Relaxed structures from a DFT study of one Sc atom on free-standing graphene with a six-atom hole (one ring) whose 6 rim atoms are replaced by N

They can include metastable forms and reference structures, such as a clean host or a free molecule. Learned potentials proposed many of the starting structures, and made any amorphous part.

A slab (C60N6Sc, net moment 1 μB), relaxed in r2SCAN+rVV10:
67
Lattice="14.7285 0 0 -7.3642 12.7552 0 0 0 14" pbc="T T F"
Sc -0.235 0.603 0.021
C 3.583 0.717 0.021
C 6.115 0.696 0.022
C 8.616 0.697 0.022
C 11.137 0.714 0.021
N 2.388 1.389 0.021
C 4.862 1.394 0.022
C 7.364 1.402 0.021
C 9.869 1.395 0.021
N 12.358 1.393 0.021
N -0.018 2.753 0.021
C 2.424 2.767 0.021
C 4.888 2.815 0.021
C 7.362 2.819 0.021
C 9.835 2.82 0.021
C 12.298 2.792 0.021
C -1.206 3.503 0.02
C 1.186 3.482 0.021
C 3.653 3.515 0.021
C 6.126 3.525 0.021
C 8.601 3.526 0.02
C 11.07 3.521 0.02
C -1.224 4.925 0.02
C 1.218 4.91 0.021
C 3.672 4.939 0.021
C 11.054 4.946 0.02
C 6.133 4.951 0.02
C 8.594 4.953 0.02
C 0 5.65 0.02
C 2.449 5.644 0.021
C -2.453 5.652 0.02
C 4.907 5.661 0.021
C 7.363 5.663 0.02
C 9.818 5.665 0.02
C -2.458 7.081 0.02
C 0.003 7.066 0.02
C 2.461 7.077 0.021
C 4.917 7.088 0.02
C 7.364 7.091 0.02
C 9.813 7.089 0.02
C -3.69 7.799 0.02
C -1.23 7.788 0.02
C 1.235 7.788 0.021
C 3.695 7.801 0.021
C 6.144 7.813 0.02
C 8.585 7.812 0.02
C -3.703 9.223 0.02
C -1.23 9.207 0.021
C 1.24 9.208 0.021
C 3.715 9.231 0.021
C 6.2 9.25 0.021
C 8.533 9.25 0.02
C -2.469 9.921 0.021
C 0.003 9.918 0.021
C 2.476 9.925 0.021
N 7.368 9.925 0.021
C -4.924 9.987 0.021
C 4.939 9.997 0.021
N -4.929 11.334 0.021
C -2.482 11.339 0.021
C 0.002 11.333 0.022
C 2.49 11.343 0.022
N 4.952 11.357 0.021
C -3.758 12.012 0.021
C -1.241 12.038 0.022
C 1.246 12.04 0.022
C 3.759 12.026 0.021

A slab (C60N6Sc, net moment 0.1 μB), relaxed in r2SCAN+rVV10:
67
Lattice="14.7285 0 0 -7.3642 12.7552 0 0 0 14" pbc="T T F"
C 6.119 0.745 0.035
C 8.614 0.745 0.036
C 3.592 0.768 0.034
C 11.129 0.763 0.035
N 2.408 1.443 0.035
C 4.869 1.445 0.035
C 9.863 1.445 0.036
N 12.338 1.444 0.025
C 7.365 1.452 0.036
N -0.013 2.817 0.029
C 2.433 2.81 0.035
C 12.296 2.831 0.033
C 4.892 2.864 0.035
C 7.364 2.868 0.035
C 9.836 2.868 0.034
C -1.197 3.546 0.034
C 1.178 3.528 0.036
C 3.656 3.564 0.035
C 6.129 3.576 0.036
C 8.603 3.576 0.035
C 11.072 3.569 0.035
C -1.222 4.973 0.035
C 1.22 4.959 0.036
C 3.674 4.988 0.036
C 6.135 5 0.036
C 8.595 5.002 0.036
C 11.056 4.993 0.036
C -2.451 5.7 0.036
C 0 5.696 0.035
C 2.451 5.692 0.036
C 4.908 5.711 0.036
C 7.365 5.714 0.036
C 9.821 5.713 0.036
C -2.456 7.128 0.036
C 0.004 7.115 0.035
C 2.463 7.124 0.036
C 4.918 7.137 0.036
C 7.366 7.141 0.036
C 9.815 7.138 0.036
C -3.689 7.848 0.036
C -1.229 7.836 0.035
C 1.235 7.835 0.036
C 3.696 7.85 0.036
C 6.145 7.864 0.036
C 8.586 7.863 0.036
C -3.702 9.271 0.035
C -1.23 9.255 0.035
C 1.24 9.255 0.036
C 3.715 9.279 0.036
C 6.201 9.299 0.036
C 8.535 9.3 0.035
C -4.923 10.036 0.034
C -2.468 9.969 0.035
C 0.003 9.966 0.035
C 2.476 9.972 0.036
C 4.938 10.047 0.037
N 7.368 9.977 0.036
N -4.926 11.383 0.033
C -2.481 11.387 0.035
C 0.002 11.38 0.035
C 2.489 11.39 0.036
N 4.95 11.405 0.038
C -3.757 12.059 0.034
C -1.241 12.087 0.035
C 1.245 12.089 0.035
C 3.756 12.074 0.037
Sc -0.273 0.556 0.066

A slab (C60N6Sc, net moment 1 μB), relaxed in r2SCAN+rVV10:
67
Lattice="14.7285 0 0 -7.3642 12.7552 0 0 0 14" pbc="T T F"
C 3.607 0.736 6.989
C 6.123 0.709 6.992
C 8.608 0.706 6.998
C 11.117 0.714 7
N 2.438 1.413 6.988
C 4.881 1.408 6.99
C 7.364 1.413 6.995
C 9.85 1.402 6.999
N 12.318 1.379 6.998
C 12.305 2.743 6.997
N 0.004 2.817 6.991
C 2.441 2.759 6.99
C 4.896 2.825 6.993
C 7.366 2.829 6.998
C 9.839 2.821 6.999
C -1.166 3.492 6.994
C 1.169 3.494 6.991
C 3.661 3.523 6.993
C 6.133 3.539 6.998
C 8.603 3.537 7.001
C 11.079 3.512 6.999
C -1.222 4.932 6.997
C 1.22 4.932 6.995
C 3.674 4.947 6.999
C 11.059 4.943 7.002
C 6.134 4.959 7.004
C 8.597 4.959 7.005
C -2.448 5.657 7
C -0.001 5.653 6.997
C 2.447 5.655 7
C 4.905 5.665 7.005
C 7.366 5.681 7.008
C 9.823 5.67 7.005
C -2.459 7.085 7.002
C -0.002 7.082 7.001
C 2.453 7.08 7.005
C 4.909 7.094 7.01
C 7.361 7.099 7.011
C 9.81 7.105 7.007
C -3.694 7.808 7.004
C -1.234 7.794 7.001
C 1.227 7.791 7.004
C 3.688 7.799 7.01
C 6.137 7.82 7.012
C 8.578 7.84 7.009
C -3.712 9.232 7.001
C -1.239 9.219 7.001
C 1.236 9.219 7.005
C 3.703 9.225 7.01
C 6.153 9.244 7.011
C 8.54 9.274 7.006
C -2.477 9.931 6.999
C -0.004 9.926 7.002
C 2.467 9.925 7.007
C -4.941 9.985 7.001
C 4.928 9.951 7.01
N 7.338 9.998 7.007
C -0.002 11.343 6.999
C 2.5 11.349 7.004
N -4.965 11.357 6.996
C -2.499 11.351 6.995
N 4.988 11.354 7.005
C -3.777 12.028 6.993
C -1.249 12.049 6.995
C 1.247 12.048 7
C 3.761 12.033 7.003
Sc 7.034 12.186 6.999
